Relaxed structures from a DFT study of gaseous RhCp(C2Me2); name: (2-butyne)(cyclopentadienyl)rhodium

They can include metastable forms and fragments. An ion may have rearranged or come apart. Learned potentials proposed many of the starting structures.

The neutral form of RhCp(C2Me2) (9 C, 11 H and 1 Rh atoms, singlet), relaxed in ωB97X-D3(BJ):
21
pbc="F F F"
Rh -0.159 0.041 -0.355
C -1.682 1.121 -1.598
C -1.915 -0.305 -1.573
C -0.838 -0.964 -2.241
C 0.13 0.032 -2.523
C -0.413 1.327 -2.163
H -2.348 1.882 -1.197
H -2.808 -0.788 -1.178
H -0.743 -2.033 -2.419
H 1.104 -0.133 -2.982
H 0.094 2.282 -2.289
C 0.632 1.519 2.469
C 0.475 0.485 1.412
C 0.724 -0.789 1.143
C 1.323 -2.022 1.719
H 1.207 2.374 2.079
H -0.354 1.91 2.764
H 1.141 1.131 3.367
H 0.57 -2.824 1.758
H 1.722 -1.862 2.734
H 2.138 -2.383 1.072

The cation of RhCp(C2Me2) (9 C, 11 H and 1 Rh atoms, charge +1, doublet), relaxed in ωB97X-D3(BJ):
21
pbc="F F F"
Rh 0.037 -0.363 -0.431
C -1.446 1.081 -1.183
C -1.817 -0.29 -1.499
C -0.869 -0.813 -2.422
C 0.169 0.149 -2.538
C -0.225 1.349 -1.826
H -2.006 1.755 -0.535
H -2.711 -0.799 -1.138
H -0.875 -1.814 -2.855
H 1.089 0.033 -3.112
H 0.355 2.27 -1.77
C 0.409 1.695 2.03
C 0.54 0.358 1.413
C 0.805 -0.883 1.388
C 1.271 -2.206 1.865
H 0.531 2.501 1.294
H -0.589 1.785 2.486
H 1.16 1.812 2.825
H 0.584 -2.568 2.646
H 2.275 -2.099 2.301
H 1.312 -2.954 1.061

The anion of RhCp(C2Me2) (9 C, 11 H and 1 Rh atoms, charge -1, doublet), relaxed in ωB97X-D3(BJ):
21
pbc="F F F"
Rh -0.152 0.038 -0.322
C -1.723 1.118 -1.692
C -2.01 -0.278 -1.729
C -0.892 -0.944 -2.315
C 0.075 0.046 -2.665
C -0.436 1.318 -2.275
H -2.379 1.898 -1.304
H -2.919 -0.755 -1.359
H -0.804 -2.017 -2.491
H 1.041 -0.14 -3.136
H 0.069 2.277 -2.402
C 0.679 1.483 2.577
C 0.508 0.469 1.494
C 0.761 -0.79 1.227
C 1.382 -2.003 1.836
H 1.271 2.343 2.219
H -0.298 1.886 2.896
H 1.186 1.07 3.472
H 0.653 -2.831 1.894
H 1.768 -1.818 2.859
H 2.22 -2.369 1.218

The neutral form of Rh(C2Me2) (4 C, 6 H and 1 Rh atoms, doublet), relaxed in ωB97X-D3(BJ):
11
pbc="F F F"
Rh 0.006 -1.654 1.652
C 1.706 -0.404 -0.795
C 0.58 -0.562 0.156
C -0.577 -0.158 0.564
C -1.707 0.788 0.411
H 2.636 -0.21 -0.256
H 1.527 0.423 -1.489
H 1.848 -1.319 -1.374
H -1.533 1.486 -0.414
H -1.85 1.363 1.328
H -2.635 0.246 0.217

The cation of Rh(C2Me2) (4 C, 6 H and 1 Rh atoms, charge +1, triplet), relaxed in ωB97X-D3(BJ):
11
pbc="F F F"
Rh -0.384 -1.932 1.037
C -1.932 0.71 0.12
C -0.609 0.065 0.116
C 0.573 -0.243 -0.02
C 2.01 -0.315 -0.332
H -2.288 0.875 1.138
H -1.842 1.68 -0.374
H -2.664 0.113 -0.426
H 2.294 0.603 -0.852
H 2.231 -1.161 -0.985
H 2.609 -0.395 0.577

The anion of Rh(C2Me2) (4 C, 6 H and 1 Rh atoms, charge -1, singlet), relaxed in ωB97X-D3(BJ):
11
pbc="F F F"
Rh -0.145 -1.768 -1.644
C 0.939 1.26 -1.027
C 0.287 -0.063 -0.827
C -0.358 -0.801 0.023
C -0.905 -0.852 1.407
H 2 1.142 -1.273
H 0.867 1.89 -0.129
H 0.478 1.804 -1.859
H -0.461 -1.675 1.976
H -0.713 0.082 1.956
H -1.988 -1.019 1.396
